Relaxed structures from a DFT study of Co at the Σ3 (111)[1-10] symmetric tilt grain boundary in fcc Cu

They can include metastable forms and reference structures, such as a clean host or a free molecule. Learned potentials proposed many of the starting structures, and made any amorphous part.

A periodic cell (CoCu143, net moment 1.9 μB), relaxed in r2SCAN with the first 12 atoms held:
144
Lattice="7.5851 -4.3793 0 7.5851 4.3793 0 0 0 24.7719" pbc="T T T"
Cu 5.057 -2.19 0
Cu 7.585 -2.19 0
Cu 10.113 -2.19 0
Cu 1.264 0 0
Cu 3.793 0 0
Cu 6.321 0 0
Cu 8.849 0 0
Cu 11.378 0 0
Cu 13.906 0 0
Cu 5.057 2.19 0
Cu 7.585 2.19 0
Cu 10.113 2.19 0
Cu 6.315 -2.916 2.067
Cu 8.843 -2.916 2.067
Cu 2.522 -0.726 2.067
Cu 5.05 -0.726 2.067
Cu 7.579 -0.727 2.067
Cu 10.107 -0.727 2.067
Cu 12.636 -0.726 2.067
Cu 3.787 1.463 2.067
Cu 6.315 1.463 2.067
Cu 8.843 1.463 2.067
Cu 11.371 1.463 2.067
Cu 7.579 3.653 2.067
Cu 7.574 -3.643 4.13
Cu 3.781 -1.454 4.13
Cu 6.309 -1.453 4.129
Cu 8.838 -1.454 4.129
Cu 11.367 -1.454 4.129
Cu 2.517 0.736 4.129
Cu 5.046 0.736 4.13
Cu 7.574 0.736 4.13
Cu 10.102 0.735 4.129
Cu 12.631 0.736 4.13
Cu 6.31 2.926 4.129
Cu 8.838 2.925 4.129
Cu 5.042 -2.181 6.193
Cu 7.569 -2.181 6.192
Cu 10.098 -2.181 6.191
Cu 1.248 0.008 6.191
Cu 3.778 0.008 6.191
Cu 6.306 0.008 6.193
Cu 8.834 0.008 6.193
Cu 11.362 0.008 6.193
Cu 13.891 0.008 6.193
Cu 5.042 2.199 6.192
Cu 7.57 2.198 6.193
Cu 10.098 2.197 6.192
Cu 6.3 -2.908 8.256
Cu 8.829 -2.909 8.255
Cu 2.509 -0.721 8.255
Cu 5.036 -0.719 8.258
Cu 7.565 -0.719 8.256
Cu 10.094 -0.721 8.258
Cu 12.624 -0.719 8.256
Cu 3.775 1.47 8.255
Cu 6.303 1.471 8.256
Cu 8.83 1.468 8.256
Cu 11.359 1.468 8.256
Cu 7.567 3.661 8.258
Cu 7.559 -3.637 10.319
Cu 3.769 -1.448 10.319
Cu 6.297 -1.447 10.319
Cu 8.825 -1.446 10.319
Cu 11.354 -1.445 10.319
Co 2.505 0.742 10.32
Cu 5.034 0.743 10.319
Cu 7.561 0.743 10.319
Cu 10.089 0.743 10.319
Cu 12.618 0.743 10.319
Cu 6.297 2.933 10.319
Cu 8.824 2.931 10.319
Cu 5.027 -2.174 12.387
Cu 7.556 -2.174 12.386
Cu 10.083 -2.171 12.389
Cu 1.232 0.016 12.389
Cu 3.763 0.016 12.389
Cu 6.292 0.016 12.388
Cu 8.819 0.018 12.388
Cu 11.348 0.018 12.388
Cu 13.874 0.016 12.388
Cu 5.026 2.206 12.386
Cu 7.554 2.205 12.388
Cu 10.083 2.207 12.386
Cu 7.561 -3.636 14.456
Cu 3.77 -1.447 14.456
Cu 6.298 -1.447 14.453
Cu 8.826 -1.446 14.456
Cu 11.355 -1.446 14.455
Cu 2.505 0.743 14.457
Cu 5.034 0.743 14.456
Cu 7.562 0.743 14.454
Cu 10.09 0.743 14.453
Cu 12.619 0.743 14.454
Cu 6.298 2.932 14.453
Cu 8.826 2.932 14.455
Cu 6.302 -2.909 16.516
Cu 8.831 -2.909 16.517
Cu 2.51 -0.72 16.517
Cu 5.039 -0.72 16.517
Cu 7.567 -0.72 16.516
Cu 10.095 -0.72 16.517
Cu 12.624 -0.72 16.517
Cu 3.775 1.47 16.517
Cu 6.303 1.47 16.516
Cu 8.831 1.469 16.516
Cu 11.359 1.469 16.516
Cu 7.567 3.659 16.517
Cu 5.042 -2.181 18.58
Cu 7.57 -2.181 18.58
Cu 10.098 -2.181 18.58
Cu 1.249 0.008 18.58
Cu 3.778 0.008 18.58
Cu 6.306 0.009 18.58
Cu 8.834 0.008 18.58
Cu 11.363 0.008 18.58
Cu 13.891 0.009 18.58
Cu 5.042 2.198 18.579
Cu 7.57 2.198 18.58
Cu 10.098 2.198 18.579
Cu 7.573 -3.643 20.643
Cu 3.781 -1.453 20.643
Cu 6.309 -1.453 20.643
Cu 8.838 -1.453 20.643
Cu 11.366 -1.453 20.643
Cu 2.517 0.737 20.642
Cu 5.045 0.737 20.643
Cu 7.573 0.736 20.643
Cu 10.102 0.736 20.643
Cu 12.63 0.737 20.643
Cu 6.309 2.926 20.643
Cu 8.838 2.926 20.643
Cu 6.314 -2.916 22.705
Cu 8.843 -2.916 22.705
Cu 2.522 -0.726 22.705
Cu 5.05 -0.726 22.705
Cu 7.578 -0.726 22.705
Cu 10.107 -0.726 22.705
Cu 12.635 -0.726 22.705
Cu 3.786 1.463 22.705
Cu 6.314 1.463 22.705
Cu 8.843 1.464 22.705
Cu 11.371 1.464 22.705
Cu 7.578 3.653 22.705

A periodic cell (CoCu143, net moment 1.8 μB), relaxed in r2SCAN with the first 12 atoms held:
144
Lattice="7.5851 -4.3793 0 7.5851 4.3793 0 0 0 24.7719" pbc="T T T"
Cu 5.057 -2.19 0
Cu 7.585 -2.19 0
Cu 10.113 -2.19 0
Cu 1.264 0 0
Cu 3.793 0 0
Cu 6.321 0 0
Cu 8.849 0 0
Cu 11.378 0 0
Cu 13.906 0 0
Cu 5.057 2.19 0
Cu 7.585 2.19 0
Cu 10.113 2.19 0
Cu 6.314 -2.916 2.067
Cu 8.843 -2.916 2.067
Cu 2.522 -0.726 2.067
Cu 5.051 -0.727 2.067
Cu 7.579 -0.726 2.067
Cu 10.107 -0.726 2.067
Cu 12.636 -0.726 2.067
Cu 3.786 1.463 2.067
Cu 6.314 1.464 2.067
Cu 8.843 1.463 2.067
Cu 11.371 1.463 2.067
Cu 7.579 3.653 2.067
Cu 7.573 -3.643 4.129
Cu 3.78 -1.453 4.129
Cu 6.309 -1.453 4.129
Cu 8.838 -1.453 4.129
Cu 11.366 -1.453 4.129
Cu 2.517 0.737 4.129
Cu 5.045 0.737 4.129
Cu 7.573 0.736 4.129
Cu 10.102 0.736 4.129
Cu 12.63 0.737 4.129
Cu 6.309 2.926 4.129
Cu 8.838 2.926 4.129
Cu 5.04 -2.18 6.191
Cu 7.568 -2.18 6.191
Cu 10.098 -2.18 6.191
Cu 1.248 0.009 6.191
Cu 3.777 0.009 6.192
Cu 6.305 0.009 6.193
Cu 8.833 0.008 6.191
Cu 11.362 0.009 6.193
Cu 13.889 0.009 6.191
Cu 5.042 2.199 6.191
Cu 7.569 2.198 6.191
Cu 10.098 2.198 6.192
Cu 6.299 -2.907 8.254
Cu 8.829 -2.907 8.252
Cu 2.509 -0.719 8.252
Cu 5.036 -0.719 8.256
Cu 7.565 -0.72 8.256
Cu 10.093 -0.719 8.256
Cu 12.622 -0.718 8.256
Cu 3.774 1.472 8.254
Cu 6.301 1.472 8.256
Cu 8.829 1.469 8.254
Cu 11.357 1.472 8.256
Cu 7.564 3.66 8.252
Cu 7.557 -3.634 10.31
Cu 3.763 -1.443 10.321
Cu 6.292 -1.445 10.318
Cu 8.823 -1.449 10.321
Cu 11.354 -1.444 10.317
Cu 2.505 0.746 10.311
Cu 5.033 0.746 10.317
Cu 7.56 0.741 10.317
Cu 10.088 0.741 10.317
Cu 12.614 0.746 10.318
Cu 6.298 2.936 10.321
Cu 8.823 2.931 10.311
Cu 5.022 -2.17 12.387
Cu 7.551 -2.174 12.387
Cu 10.084 -2.174 12.387
Co 1.232 0.017 12.361
Cu 3.758 0.021 12.386
Cu 6.288 0.017 12.386
Cu 8.817 0.015 12.386
Cu 11.345 0.018 12.386
Cu 13.875 0.021 12.387
Cu 5.027 2.209 12.387
Cu 7.556 2.206 12.387
Cu 10.078 2.207 12.386
Cu 7.559 -3.635 14.463
Cu 3.764 -1.444 14.454
Cu 6.295 -1.446 14.453
Cu 8.824 -1.448 14.454
Cu 11.353 -1.446 14.453
Cu 2.501 0.744 14.462
Cu 5.03 0.745 14.452
Cu 7.56 0.744 14.453
Cu 10.086 0.745 14.452
Cu 12.617 0.745 14.453
Cu 6.297 2.935 14.454
Cu 8.823 2.936 14.462
Cu 6.298 -2.907 16.521
Cu 8.829 -2.907 16.523
Cu 2.509 -0.719 16.522
Cu 5.036 -0.718 16.515
Cu 7.565 -0.72 16.515
Cu 10.094 -0.719 16.515
Cu 12.623 -0.718 16.515
Cu 3.774 1.472 16.52
Cu 6.301 1.471 16.515
Cu 8.829 1.469 16.52
Cu 11.357 1.472 16.515
Cu 7.564 3.661 16.523
Cu 5.039 -2.179 18.581
Cu 7.568 -2.18 18.581
Cu 10.098 -2.18 18.581
Cu 1.248 0.009 18.583
Cu 3.777 0.01 18.581
Cu 6.304 0.009 18.579
Cu 8.833 0.007 18.581
Cu 11.361 0.009 18.579
Cu 13.889 0.01 18.581
Cu 5.042 2.2 18.581
Cu 7.569 2.198 18.581
Cu 10.097 2.198 18.581
Cu 7.572 -3.642 20.644
Cu 3.779 -1.452 20.644
Cu 6.308 -1.453 20.644
Cu 8.836 -1.453 20.644
Cu 11.365 -1.452 20.643
Cu 2.516 0.737 20.644
Cu 5.044 0.737 20.643
Cu 7.572 0.737 20.643
Cu 10.101 0.737 20.643
Cu 12.629 0.737 20.644
Cu 6.309 2.927 20.644
Cu 8.837 2.926 20.644
Cu 6.313 -2.915 22.706
Cu 8.842 -2.916 22.705
Cu 2.521 -0.725 22.705
Cu 5.05 -0.726 22.705
Cu 7.578 -0.726 22.705
Cu 10.106 -0.726 22.705
Cu 12.635 -0.726 22.705
Cu 3.785 1.464 22.706
Cu 6.313 1.464 22.705
Cu 8.842 1.464 22.706
Cu 11.37 1.464 22.705
Cu 7.578 3.654 22.705

A slab (CoCu143, net moment 1.9 μB), relaxed in r2SCAN with the first 12 atoms held:
144
Lattice="7.5851 -4.3793 0 7.5851 4.3793 0 0 0 35.64" pbc="T T F"
Cu 5.057 -2.19 18.85
Cu 7.586 -2.19 18.85
Cu 10.114 -2.19 18.85
Cu 1.265 0 18.85
Cu 3.793 0 18.85
Cu 6.322 0 18.85
Cu 8.85 0 18.85
Cu 11.378 0 18.85
Cu 13.907 0 18.85
Cu 5.057 2.189 18.85
Cu 7.586 2.189 18.85
Cu 10.114 2.189 18.85
Cu 5.059 -2.192 6.477
Cu 7.584 -2.186 6.478
Cu 10.112 -2.187 6.478
Cu 1.263 0.004 6.473
Cu 3.793 0.001 6.482
Cu 6.317 -0.001 6.478
Cu 8.848 -0.002 6.482
Cu 11.38 -0.002 6.477
Cu 13.903 0.001 6.481
Cu 5.052 2.188 6.477
Cu 7.58 2.188 6.473
Cu 10.117 2.187 6.473
Cu 7.581 -3.647 8.519
Cu 3.792 -1.459 8.52
Cu 6.318 -1.459 8.522
Cu 8.847 -1.46 8.523
Cu 11.375 -1.459 8.522
Cu 2.527 0.732 8.52
Cu 5.055 0.732 8.523
Cu 7.582 0.728 8.52
Cu 10.112 0.728 8.52
Cu 12.638 0.732 8.522
Cu 6.316 2.921 8.519
Co 8.847 2.92 8.504
Cu 6.32 -2.92 10.582
Cu 8.85 -2.923 10.58
Cu 2.529 -0.731 10.581
Cu 5.059 -0.73 10.582
Cu 7.586 -0.732 10.582
Cu 10.114 -0.733 10.582
Cu 12.642 -0.73 10.582
Cu 3.794 1.459 10.582
Cu 6.324 1.46 10.58
Cu 8.85 1.459 10.581
Cu 11.376 1.46 10.58
Cu 7.586 3.648 10.58
Cu 5.056 -2.19 12.646
Cu 7.585 -2.19 12.647
Cu 10.113 -2.19 12.647
Cu 1.263 0 12.648
Cu 3.792 0 12.648
Cu 6.32 0 12.647
Cu 8.848 -0.001 12.648
Cu 11.377 0 12.646
Cu 13.905 0 12.648
Cu 5.056 2.19 12.647
Cu 7.584 2.19 12.648
Cu 10.114 2.189 12.649
Cu 7.583 -3.649 14.714
Cu 3.791 -1.459 14.714
Cu 6.319 -1.459 14.714
Cu 8.848 -1.459 14.715
Cu 11.376 -1.459 14.714
Cu 2.527 0.731 14.714
Cu 5.056 0.731 14.715
Cu 7.583 0.73 14.714
Cu 10.112 0.73 14.714
Cu 12.64 0.731 14.714
Cu 6.319 2.92 14.714
Cu 8.848 2.92 14.714
Cu 6.319 -2.918 16.779
Cu 8.847 -2.919 16.779
Cu 2.526 -0.729 16.779
Cu 5.055 -0.729 16.779
Cu 7.583 -0.728 16.779
Cu 10.111 -0.729 16.779
Cu 12.64 -0.729 16.779
Cu 3.79 1.461 16.779
Cu 6.319 1.461 16.779
Cu 8.847 1.461 16.779
Cu 11.375 1.461 16.779
Cu 7.583 3.651 16.779
Cu 6.322 -2.92 20.921
Cu 8.851 -2.92 20.921
Cu 2.53 -0.731 20.921
Cu 5.058 -0.731 20.921
Cu 7.587 -0.731 20.921
Cu 10.115 -0.731 20.921
Cu 12.644 -0.731 20.92
Cu 3.794 1.459 20.921
Cu 6.322 1.459 20.921
Cu 8.851 1.459 20.921
Cu 11.379 1.459 20.921
Cu 7.587 3.648 20.921
Cu 7.587 -3.651 22.986
Cu 3.795 -1.461 22.986
Cu 6.323 -1.461 22.986
Cu 8.852 -1.461 22.986
Cu 11.38 -1.461 22.986
Cu 2.531 0.729 22.986
Cu 5.059 0.729 22.986
Cu 7.587 0.729 22.986
Cu 10.116 0.729 22.986
Cu 12.644 0.729 22.986
Cu 6.323 2.918 22.986
Cu 8.852 2.918 22.987
Cu 5.059 -2.191 25.052
Cu 7.587 -2.191 25.052
Cu 10.115 -2.191 25.052
Cu 1.266 -0.001 25.052
Cu 3.795 -0.001 25.052
Cu 6.323 -0.001 25.052
Cu 8.851 -0.001 25.052
Cu 11.38 -0.001 25.052
Cu 13.908 -0.001 25.052
Cu 5.059 2.188 25.052
Cu 7.587 2.189 25.052
Cu 10.115 2.189 25.052
Cu 6.321 -2.919 27.112
Cu 8.849 -2.919 27.112
Cu 2.528 -0.73 27.112
Cu 5.056 -0.73 27.112
Cu 7.585 -0.73 27.112
Cu 10.113 -0.73 27.112
Cu 12.642 -0.73 27.112
Cu 3.792 1.46 27.112
Cu 6.321 1.46 27.112
Cu 8.849 1.46 27.112
Cu 11.377 1.46 27.112
Cu 7.585 3.65 27.112
Cu 7.587 -3.651 29.154
Cu 3.795 -1.461 29.154
Cu 6.323 -1.461 29.154
Cu 8.852 -1.461 29.154
Cu 11.38 -1.461 29.154
Cu 2.531 0.729 29.154
Cu 5.059 0.729 29.154
Cu 7.587 0.729 29.154
Cu 10.116 0.729 29.154
Cu 12.644 0.729 29.154
Cu 6.323 2.918 29.154
Cu 8.851 2.918 29.154

A slab (CoCu143, net moment 2 μB), relaxed in r2SCAN with the first 12 atoms held:
144
Lattice="7.5851 -4.3793 0 7.5851 4.3793 0 0 0 35.64" pbc="T T F"
Cu 5.057 -2.19 18.85
Cu 7.586 -2.19 18.85
Cu 10.114 -2.19 18.85
Cu 1.265 0 18.85
Cu 3.793 0 18.85
Cu 6.322 0 18.85
Cu 8.85 0 18.85
Cu 11.378 0 18.85
Cu 13.907 0 18.85
Cu 5.057 2.189 18.85
Cu 7.586 2.189 18.85
Cu 10.114 2.189 18.85
Cu 5.056 -2.189 6.48
Cu 7.585 -2.189 6.48
Cu 10.113 -2.189 6.48
Cu 1.264 0.001 6.48
Cu 3.792 0.001 6.48
Cu 6.32 0.001 6.48
Cu 8.849 0.001 6.48
Cu 11.377 0.001 6.48
Cu 13.905 0.001 6.48
Cu 5.056 2.191 6.48
Cu 7.585 2.191 6.48
Cu 10.113 2.191 6.48
Cu 7.583 -3.648 8.522
Cu 3.79 -1.458 8.522
Cu 6.319 -1.458 8.522
Cu 8.847 -1.458 8.522
Cu 11.376 -1.458 8.522
Cu 2.526 0.732 8.522
Cu 5.055 0.732 8.522
Cu 7.583 0.732 8.522
Cu 10.111 0.732 8.522
Cu 12.64 0.732 8.522
Cu 6.319 2.921 8.522
Cu 8.847 2.921 8.522
Cu 6.322 -2.92 10.582
Cu 8.85 -2.92 10.582
Cu 2.53 -0.73 10.582
Cu 5.058 -0.73 10.582
Cu 7.586 -0.73 10.582
Cu 10.115 -0.73 10.582
Cu 12.643 -0.73 10.582
Cu 3.794 1.46 10.582
Cu 6.322 1.46 10.582
Cu 8.851 1.46 10.582
Cu 11.379 1.46 10.582
Cu 7.586 3.649 10.582
Cu 5.057 -2.189 12.647
Cu 7.585 -2.189 12.647
Cu 10.114 -2.189 12.647
Cu 1.264 0 12.647
Cu 3.793 0 12.647
Cu 6.321 0 12.647
Cu 8.849 0 12.647
Cu 11.378 0 12.647
Cu 13.906 0 12.647
Cu 5.057 2.19 12.647
Cu 7.585 2.19 12.647
Cu 10.114 2.19 12.647
Cu 7.584 -3.648 14.714
Cu 3.791 -1.459 14.714
Cu 6.319 -1.459 14.714
Cu 8.848 -1.459 14.714
Cu 11.376 -1.459 14.714
Cu 2.527 0.731 14.714
Cu 5.055 0.731 14.714
Cu 7.584 0.731 14.714
Cu 10.112 0.731 14.714
Cu 12.64 0.731 14.714
Cu 6.319 2.921 14.715
Cu 8.848 2.921 14.714
Cu 6.319 -2.918 16.779
Cu 8.848 -2.918 16.779
Cu 2.526 -0.728 16.779
Cu 5.055 -0.728 16.779
Cu 7.583 -0.728 16.779
Cu 10.111 -0.729 16.779
Cu 12.64 -0.728 16.78
Cu 3.79 1.461 16.779
Cu 6.319 1.461 16.779
Cu 8.847 1.461 16.779
Cu 11.376 1.461 16.779
Cu 7.583 3.651 16.779
Cu 6.322 -2.92 20.921
Cu 8.85 -2.92 20.921
Cu 2.53 -0.731 20.92
Cu 5.058 -0.731 20.92
Cu 7.587 -0.731 20.921
Cu 10.115 -0.731 20.92
Cu 12.643 -0.731 20.92
Cu 3.794 1.459 20.92
Cu 6.322 1.459 20.921
Cu 8.851 1.459 20.921
Cu 11.379 1.459 20.921
Cu 7.587 3.649 20.92
Cu 7.587 -3.65 22.987
Cu 3.794 -1.461 22.986
Cu 6.322 -1.461 22.987
Cu 8.851 -1.461 22.987
Cu 11.38 -1.462 22.987
Cu 2.53 0.729 22.985
Cu 5.059 0.729 22.987
Cu 7.588 0.729 22.987
Cu 10.115 0.726 22.985
Cu 12.644 0.728 22.987
Cu 6.324 2.919 22.985
Cu 8.852 2.918 22.986
Cu 1.266 -0.002 25.05
Cu 3.793 -0.001 25.05
Cu 5.062 2.191 25.05
Cu 10.115 2.182 25.048
Cu 5.056 -2.191 25.052
Cu 7.585 -2.191 25.053
Cu 10.116 -2.191 25.051
Cu 6.322 0 25.053
Cu 8.85 -0.004 25.054
Cu 11.379 -0.004 25.054
Cu 13.908 0 25.054
Cu 7.589 2.19 25.053
Cu 6.317 -2.916 27.114
Cu 8.849 -2.921 27.11
Cu 2.529 -0.742 27.102
Cu 5.054 -0.727 27.111
Cu 7.581 -0.729 27.114
Cu 10.111 -0.734 27.119
Cu 12.643 -0.729 27.114
Cu 3.801 1.462 27.106
Cu 6.326 1.464 27.114
Cu 8.849 1.458 27.113
Cu 11.377 1.455 27.113
Cu 7.585 3.654 27.116
Co 2.532 0.73 29.119
Cu 7.571 -3.644 29.165
Cu 3.804 -1.463 29.158
Cu 6.322 -1.459 29.157
Cu 8.84 -1.456 29.164
Cu 11.38 -1.467 29.162
Cu 5.074 0.726 29.162
Cu 7.592 0.734 29.157
Cu 10.115 0.731 29.16
Cu 12.639 0.726 29.157
Cu 6.323 2.92 29.16
Cu 8.854 2.926 29.159
